Relaxed crystal structures

W3MnB3 (Cmcm), relaxed in r2SCAN:
{"group": "Cmcm", "cell": {"a": 3.154, "b": 8.494, "c": 10.918}, "sites": [["W", "4c", 0, 0.0057, 0.25], ["W", "8f", 0, 0.294, 0.1077], ["Mn", "4a", 0, 0, 0], ["B", "4c", 0, 0.7138, 0.25], ["B", "8f", 0, 0.4073, 0.607]]}

W3CrB3 (Cmcm), relaxed in r2SCAN:
{"group": "Cmcm", "cell": {"a": 3.101, "b": 8.592, "c": 11.014}, "sites": [["W", "4c", 0, 0.0068, 0.25], ["W", "8f", 0, 0.2951, 0.1077], ["Cr", "4a", 0, 0, 0], ["B", "4c", 0, 0.7149, 0.25], ["B", "8f", 0, 0.404, 0.6088]]}

Y3Co3Ru (Cmcm), relaxed in r2SCAN:
{"group": "Cmcm", "cell": {"a": 4.235, "b": 10.112, "c": 12.453}, "sites": [["Y", "4c", 0, 0.0227, 0.25], ["Y", "8f", 0, 0.2708, 0.6042], ["Co", "4c", 0, 0.3331, 0.25], ["Co", "8f", 0, 0.438, 0.0875], ["Ru", "4a", 0, 0, 0]]}

Ta3NiB3 (Cmcm), relaxed in r2SCAN:
{"group": "Cmcm", "cell": {"a": 3.264, "b": 8.637, "c": 10.992}, "sites": [["Ta", "4c", 0, 0.0008, 0.25], ["Ta", "8f", 0, 0.2913, 0.1041], ["Ni", "4a", 0, 0, 0], ["B", "4c", 0, 0.7081, 0.25], ["B", "8f", 0, 0.4116, 0.6058]]}

Ta3MnB3 (Cmcm), relaxed in r2SCAN:
{"group": "Cmcm", "cell": {"a": 3.269, "b": 8.7, "c": 11.093}, "sites": [["Ta", "4c", 0, 0.0062, 0.25], ["Ta", "8f", 0, 0.2974, 0.1044], ["Mn", "4a", 0, 0, 0], ["B", "4c", 0, 0.7118, 0.25], ["B", "8f", 0, 0.4058, 0.6076]]}
